Relaxed surfaces of CuScZnO3 (R3m)

Miller indices refer to the conventional cell with roughly a = 3.2 Å, c = 24.8 Å. A slab's termination, or an adsorbate's site, needn't be the most stable one. Unless it was free, the lattice is the bulk crystal's, which may come from another functional.

A (10-11) slab (5 Cu, 15 O, 5 Sc and 5 Zn atoms), relaxed in r2SCAN with the first 10 atoms held:
30
Lattice="3.2214 0 0 -1.6107 8.334 0 0 0 27.6094" pbc="T T F"
Zn 1.611 6.309 11.624
O 1.611 4.364 11.842
O 0 2.433 12.995
Cu 0 0.623 13.198
O 1.611 7.129 13.403
Sc 1.611 3.541 13.806
Zn 0 6.621 14.396
O 0 4.675 14.615
O 1.611 2.744 15.767
Cu 1.611 0.935 15.97
O 0 1.808 7.561
Cu 0 0.014 7.814
O 1.611 6.563 7.952
Sc 1.611 2.734 8.321
Zn 0 5.978 8.754
O 0 4.014 9.07
O 1.611 2.095 10.274
Cu 1.611 0.27 10.419
O 0 6.786 10.67
Sc 0 3.284 10.985
O 0 7.438 16.209
Sc 0 3.826 16.526
Zn 1.611 6.957 17.156
O 1.611 4.995 17.402
O 0 3.022 18.534
Cu 0 1.217 18.67
O 1.611 7.739 19.037
Sc 1.611 4.218 19.262
Zn 0 7.01 19.798
O 0 5.165 20.11

A (11-20) slab (7 Cu, 21 O, 7 Sc and 7 Zn atoms), relaxed in r2SCAN:
42
Lattice="5.5796 0 0 1.8599 8.2819 0 0 0 24.5642" pbc="T T F"
O 1.824 6.493 7.386
O 5.773 1.806 7.52
O 3.63 3.828 7.491
Cu 0.102 0.008 7.552
Sc 1.883 2.83 7.65
Zn 3.469 5.677 7.682
Sc 4.694 2.793 8.955
O 0.958 3.91 9.049
Zn 6.492 5.92 8.984
O 4.613 6.426 9.043
O 2.803 1.805 9.09
Cu 4.574 8.265 9.108
Cu 0.042 0.015 10.636
O 5.616 1.841 10.667
Sc 1.881 2.868 10.711
O 3.743 3.861 10.666
Zn 3.704 5.805 10.691
O 1.848 6.449 10.652
Cu 2.763 0.01 12.282
O 2.798 1.833 12.282
Sc 4.672 2.831 12.282
O 0.95 3.901 12.282
Zn 6.51 5.875 12.282
O 4.638 6.453 12.282
Cu 0.042 0.015 13.928
O 5.616 1.841 13.897
Sc 1.881 2.868 13.853
O 3.743 3.861 13.898
Zn 3.704 5.805 13.873
O 1.848 6.449 13.912
O 2.803 1.805 15.474
O 0.958 3.91 15.515
O 4.613 6.426 15.521
Cu 4.574 8.265 15.456
Sc 4.694 2.793 15.609
Zn 6.492 5.92 15.58
Sc 1.883 2.83 16.914
Zn 3.469 5.677 16.882
Cu 0.102 0.008 17.012
O 5.773 1.806 17.044
O 3.63 3.828 17.073
O 1.824 6.493 17.178

A (10-14) slab (10 Cu, 30 O, 10 Sc and 10 Zn atoms), relaxed in r2SCAN with the first 24 atoms held:
60
Lattice="6.4428 0 0 0 9.0789 0 0 0 27.6245" pbc="T T F"
Sc 1.611 0.679 11.474
Sc 4.832 0.679 11.474
Cu 0 6.794 11.786
Cu 3.221 6.794 11.786
O 0 2.005 11.898
O 3.221 2.005 11.898
O 0 5.115 12.54
O 3.221 5.115 12.54
O 1.611 0.519 13.585
O 4.832 0.519 13.585
Zn 1.611 4.935 13.64
Zn 4.832 4.935 13.64
Sc 0 1.822 14.019
Sc 3.221 1.822 14.019
Cu 1.611 7.937 14.331
Cu 4.832 7.937 14.331
O 1.611 3.148 14.442
O 4.832 3.148 14.442
O 1.611 6.258 15.085
O 4.832 6.258 15.085
O 0 1.662 16.129
O 3.221 1.662 16.129
Zn 0 6.078 16.185
Zn 3.221 6.078 16.185
O 0 1.731 7.641
O 1.532 7.415 8.566
O 4.91 7.415 8.566
Zn 1.334 2.53 8.669
Zn 5.109 2.53 8.67
Sc 0 8.748 8.842
Sc 3.221 8.379 9.117
Cu 1.533 5.736 9.243
Cu 4.91 5.736 9.243
O 1.787 0.842 9.442
O 4.656 0.842 9.442
O 1.612 3.977 9.878
O 4.831 3.977 9.878
O 0 8.474 11.001
Zn 0 3.814 11.091
Zn 3.221 3.783 11.06
O 3.221 8.445 11.149
Sc 1.616 2.905 16.605
Sc 4.843 2.93 16.579
Cu 3.17 9.068 16.827
Cu 6.389 0.023 16.973
O 0.023 4.298 16.956
O 3.228 4.27 16.965
O 3.14 7.377 17.528
O 6.332 7.437 17.765
O 1.616 2.783 18.733
O 4.919 2.877 18.714
Zn 1.606 7.246 18.689
Zn 4.601 7.365 18.899
Sc 0.004 4.312 18.983
Sc 3.239 4.276 18.99
Cu 2.215 1.022 19.151
Cu 4.54 1.148 19.2
O 1.639 5.456 19.405
O 4.82 5.479 19.387
O 3.503 8.807 19.753

A (01-12) slab (5 Cu, 15 O, 5 Sc and 5 Zn atoms), relaxed in r2SCAN with the first 12 atoms held:
30
Lattice="3.2214 0 0 0 8.4882 0 0 0 28.8535" pbc="T T F"
Sc 0 0.726 12.103
O 0 4.248 12.894
O 1.611 1.534 13.237
Cu 0 6.044 13.297
Zn 1.611 3.444 13.667
O 0 7.821 13.696
Sc 1.611 0.115 14.825
O 1.611 3.637 15.616
O 0 0.922 15.959
Cu 1.611 5.432 16.019
Zn 0 2.833 16.389
O 1.611 7.209 16.418
O 0 5.584 7.392
Cu 0 7.36 7.823
O 0 0.615 8.29
Zn 1.611 5.302 8.257
Sc 1.611 1.108 9.375
O 1.611 4.787 10.158
O 0 2.083 10.502
Cu 1.611 6.564 10.673
Zn 0 3.974 10.927
O 1.611 8.358 11.009
Sc 0 7.918 17.571
O 0 3.159 18.399
O 1.611 0.427 18.545
Cu 0 4.983 18.726
Zn 1.611 2.253 18.884
O 0 6.708 19.22
Sc 1.611 7.879 20.369
O 0 0.167 21.093
